Relaxed point defects in InN (F-43m)

Each is one defect in a periodic cell, named by the atoms that it adds and removes. Nearby atoms may have rearranged, and its site needn't be the most stable one. Unless it was free, the lattice is the bulk crystal's, which may come from another functional.

In in place of one N atom (In28N26, charge +2), loosely relaxed in r2SCAN+rVV10:
54
Lattice="-7.4774 0 7.4774 0 7.4774 7.4774 -7.4774 7.4774 0" pbc="T T T"
In -7.156 7.743 2.151
In -4.993 2.488 2.506
In -2.485 4.966 2.531
N -6.25 6.257 3.721
N -8.643 8.721 3.672
N -3.74 3.724 3.761
In -4.976 0.022 4.973
In -7.472 2.505 4.968
In -9.98 4.985 4.996
In -4.979 4.969 5.011
In -2.529 7.456 4.987
In -9.965 9.964 4.997
In -4.986 9.974 4.992
In -7.496 12.42 4.972
In -7.465 7.484 5.128
N -6.258 3.747 6.239
N -8.743 6.234 6.223
N -3.744 6.225 6.261
N -11.233 8.732 6.262
N -6.208 8.749 6.26
N -8.724 11.204 6.253
In -4.959 2.573 7.435
In -7.481 5.035 7.459
In -9.939 7.488 7.468
In -4.995 7.483 7.494
In -7.471 9.958 7.497
In -9.997 12.427 7.475
In -4.967 12.437 7.476
N -8.8 3.837 8.644
N -11.106 6.141 8.65
N -6.238 6.241 8.737
N -8.719 8.72 8.741
N -3.76 8.756 8.711
N -6.207 11.199 8.715
N -11.22 11.215 8.764
N -8.69 13.746 8.764
In -7.522 2.873 9.946
In -4.974 5.035 9.976
In -12.069 7.326 10.033
In -7.483 7.474 9.984
In -2.636 7.511 9.982
In -9.941 9.971 9.974
In -7.46 12.305 9.993
N -8.729 6.228 11.247
N -6.239 8.723 11.227
N -11.175 8.756 11.249
N -8.745 11.211 11.242
N -13.659 11.269 11.245
N -11.214 13.717 11.242
N -13.647 13.638 13.641
N -8.791 8.781 13.654
N -11.226 11.215 13.689
In -7.659 7.288 14.504
In -10.002 9.998 14.948

In in place of one N atom (In28N26, charge +4), loosely relaxed in r2SCAN+rVV10:
54
Lattice="-7.4774 0 7.4774 0 7.4774 7.4774 -7.4774 7.4774 0" pbc="T T T"
In -7.206 7.749 2.218
In -2.496 4.983 2.496
N -3.742 3.733 3.73
N -6.272 6.296 3.676
N -8.658 8.677 3.679
In -2.503 2.507 4.991
In -4.966 4.975 4.989
In -0.016 4.982 4.992
In -2.498 7.465 4.991
In -4.983 9.975 5.022
In -7.474 7.475 5.161
N -6.245 3.746 6.226
N -8.742 6.207 6.232
N -3.747 6.235 6.24
N -11.207 8.701 6.226
N -8.722 11.205 6.24
N -6.214 8.741 6.257
In -4.855 2.618 7.353
In -7.466 5.017 7.466
In -2.506 4.971 7.462
In -9.935 7.481 7.466
In -4.997 7.477 7.491
In -7.479 9.955 7.492
In -2.528 9.981 7.467
In -4.977 12.425 7.467
N -8.772 3.795 8.652
N -11.162 6.18 8.651
N -6.236 6.229 8.731
N -8.728 8.716 8.731
N -3.757 8.745 8.703
N -6.209 11.193 8.704
N -11.212 11.219 8.753
N -8.674 13.757 8.759
In -4.982 5.017 9.967
In -7.477 7.477 9.97
In -2.672 7.472 9.966
In -9.935 9.974 9.967
In -4.998 9.954 9.967
In -7.479 12.282 9.966
In -7.652 2.93 10.135
In -12.026 7.313 10.126
N -8.731 6.227 11.223
N -6.234 8.717 11.219
N -8.741 11.209 11.239
N -11.221 13.686 11.239
N -11.17 8.786 11.269
N -13.651 11.264 11.269
In -4.977 7.481 12.428
In -7.466 9.978 12.43
In -9.979 12.45 12.468
N -8.775 8.79 13.656
N -11.215 11.218 13.702
N -13.645 13.655 13.657
In -7.629 7.328 14.528

In in place of one N atom (In28N26, charge -2), loosely relaxed in r2SCAN+rVV10:
54
Lattice="-7.4774 0 7.4774 0 7.4774 7.4774 -7.4774 7.4774 0" pbc="T T T"
In -2.487 2.474 0.027
In -5.02 5.026 0.036
In -7.484 4.99 2.526
In -4.917 7.472 2.638
In -7.544 9.978 2.639
N -3.72 3.758 3.702
N -6.255 6.234 3.769
N -8.738 8.649 3.79
In -2.431 2.521 4.89
In -4.97 5.023 4.912
In -9.967 4.985 5.046
In -7.485 7.445 5.04
In -4.974 10.005 5.041
In -7.454 2.474 5.072
In -12.479 7.498 5.071
N -11.031 8.719 6.103
N -6.19 3.848 6.156
N -3.743 6.237 6.214
N -8.715 11.212 6.215
N -8.71 6.209 6.311
N -6.229 8.724 6.26
In -4.608 2.768 7.23
In -0.36 7.211 7.238
In -2.487 4.989 7.435
In -7.435 4.944 7.512
In -9.972 7.497 7.504
In -4.978 7.469 7.488
In -7.479 9.979 7.487
In -13.704 8.735 8.314
N -8.713 3.718 8.739
N -11.223 6.256 8.74
N -6.213 6.233 8.754
N -8.713 8.745 8.758
N -3.745 8.705 8.759
N -6.246 11.216 8.754
N -11.096 11.331 8.79
N -8.833 13.601 8.792
In -9.967 4.988 9.897
In -7.462 7.487 9.986
In -9.941 10.006 10.014
In -4.996 9.963 9.986
In -12.451 12.459 10.001
In -9.996 14.921 10.014
N -8.738 6.215 11.181
N -13.68 11.216 11.247
N -6.228 8.724 11.253
N -11.198 8.8 11.267
N -8.695 11.221 11.291
N -11.239 13.703 11.291
In -7.488 4.95 12.39
In -10.026 7.453 12.37
N -8.9 8.73 13.584
N -13.744 13.602 13.636
N -11.225 11.239 13.788

In in place of one N atom (In28N26, charge +3, atomic moments summing to 0.7 μB), loosely relaxed in r2SCAN+rVV10:
54
Lattice="-7.4774 0 7.4774 0 7.4774 7.4774 -7.4774 7.4774 0" pbc="T T T"
In -7.189 7.752 2.199
In -2.493 4.981 2.51
N -3.74 3.733 3.744
N -6.264 6.278 3.7
N -8.663 8.692 3.689
In -2.498 2.501 4.995
In -4.972 4.976 4.997
In -0.019 4.967 4.985
In -2.51 7.461 4.987
In -4.986 9.972 5.007
In -7.473 7.476 5.151
N -6.246 3.745 6.232
N -8.742 6.212 6.231
N -3.744 6.232 6.249
N -11.215 8.712 6.238
N -8.723 11.207 6.248
N -6.212 8.743 6.259
In -4.903 2.585 7.39
In -7.47 5.02 7.464
In -2.512 4.964 7.469
In -9.935 7.483 7.465
In -4.994 7.48 7.492
In -7.475 9.959 7.493
In -2.526 9.989 7.469
In -4.971 12.432 7.47
N -8.787 3.817 8.648
N -11.138 6.165 8.65
N -6.235 6.234 8.733
N -8.722 8.717 8.733
N -3.757 8.75 8.707
N -6.207 11.196 8.708
N -11.217 11.214 8.754
N -8.677 13.754 8.76
In -4.98 5.02 9.969
In -7.478 7.476 9.975
In -2.656 7.488 9.975
In -9.937 9.972 9.968
In -4.993 9.962 9.974
In -7.468 12.295 9.978
In -7.603 2.897 10.055
In -12.054 7.329 10.075
N -8.728 6.229 11.232
N -6.233 8.72 11.22
N -8.741 11.209 11.238
N -11.219 13.694 11.238
N -11.171 8.773 11.259
N -13.659 11.266 11.26
In -4.974 7.487 12.436
In -7.465 9.981 12.435
In -9.979 12.452 12.47
N -13.646 13.649 13.65
N -8.782 8.788 13.652
N -11.221 11.215 13.695
In -7.634 7.321 14.521

In in place of one N atom (In28N26, charge +1, atomic moments summing to 0.6 μB), loosely relaxed in r2SCAN+rVV10:
54
Lattice="-7.4774 0 7.4774 0 7.4774 7.4774 -7.4774 7.4774 0" pbc="T T T"
In -7.157 7.756 2.253
In -4.982 2.499 2.506
In -2.485 4.97 2.53
N -8.718 8.709 3.733
N -3.734 3.734 3.765
N -6.261 6.197 3.782
In -4.969 4.953 5.044
In -2.489 7.455 5.012
In -9.984 9.975 5.029
In -4.987 9.97 4.983
In -7.497 12.456 5
In -7.492 7.466 5.147
N -6.269 3.746 6.222
N -8.767 6.208 6.238
N -11.224 8.711 6.236
N -3.729 6.232 6.269
N -6.213 8.743 6.251
N -8.717 11.218 6.263
In -5.083 2.433 7.437
In -7.484 5.011 7.456
In -9.96 7.483 7.467
In -4.994 7.484 7.486
In -7.469 9.96 7.49
In -9.977 12.447 7.489
N -8.793 3.822 8.662
N -11.126 6.152 8.672
N -6.244 6.239 8.72
N -8.72 8.714 8.725
N -3.762 8.762 8.701
N -11.262 11.173 8.693
N -6.201 11.198 8.707
N -8.634 13.799 8.719
In -4.983 4.999 9.934
In -9.972 9.966 9.936
In -7.557 2.866 10.019
In -7.481 7.475 9.972
In -2.625 7.507 9.957
In -7.459 12.321 9.972
In -12.081 7.309 10.096
N -8.724 6.231 11.236
N -6.235 8.725 11.211
N -8.769 11.214 11.193
N -11.212 13.686 11.188
N -11.147 8.755 11.268
N -13.662 11.293 11.265
In -4.948 7.484 12.411
In -7.481 10.008 12.409
In -9.988 12.455 12.454
N -8.783 8.802 13.633
N -13.626 13.644 13.621
N -11.226 11.215 13.688
In -7.445 7.5 14.543
In -9.992 9.998 14.94
In -12.443 12.447 14.946

In in place of one N atom (In28N26, charge -1, atomic moments summing to 0.7 μB), loosely relaxed in r2SCAN+rVV10:
54
Lattice="-7.4774 0 7.4774 0 7.4774 7.4774 -7.4774 7.4774 0" pbc="T T T"
In -2.473 2.487 0.04
In -4.995 5.01 0.041
In -4.989 2.488 2.507
In -7.485 4.979 2.518
In -9.975 7.469 2.518
In -4.93 7.423 2.675
In -7.53 10.029 2.68
N -3.725 3.75 3.727
N -6.285 6.216 3.792
N -8.735 8.667 3.793
In -2.44 2.508 4.916
In -4.968 5.035 4.918
In -7.469 2.49 5.028
In -9.966 4.987 5.035
In -12.464 7.483 5.028
In -7.495 7.454 5.052
In -4.96 9.995 5.052
N -6.235 3.867 6.139
N -11.08 8.712 6.137
N -3.74 6.237 6.228
N -8.717 11.212 6.229
N -8.728 6.218 6.306
N -6.229 8.725 6.261
In -4.67 2.798 7.145
In -0.309 7.173 7.145
In -7.46 4.963 7.52
In -2.49 4.986 7.452
In -9.982 7.487 7.519
In -4.98 7.477 7.493
In -7.477 9.974 7.494
In -13.71 8.729 8.371
N -8.708 3.727 8.761
N -11.226 6.247 8.761
N -6.215 6.234 8.752
N -8.718 8.737 8.753
N -3.738 8.714 8.751
N -6.241 11.217 8.751
N -11.15 11.281 8.752
N -8.785 13.646 8.75
In -9.967 4.986 9.926
In -7.467 7.485 9.986
In -9.959 9.982 9.997
In -12.449 12.471 9.997
N -8.732 6.222 11.204
N -6.228 8.726 11.247
N -11.2 8.782 11.268
N -13.649 11.234 11.272
N -8.723 11.221 11.256
N -11.209 13.707 11.255
In -7.49 4.938 12.396
In -10.018 7.464 12.392
N -8.854 8.737 13.613
N -13.699 13.583 13.616
N -11.204 11.232 13.782
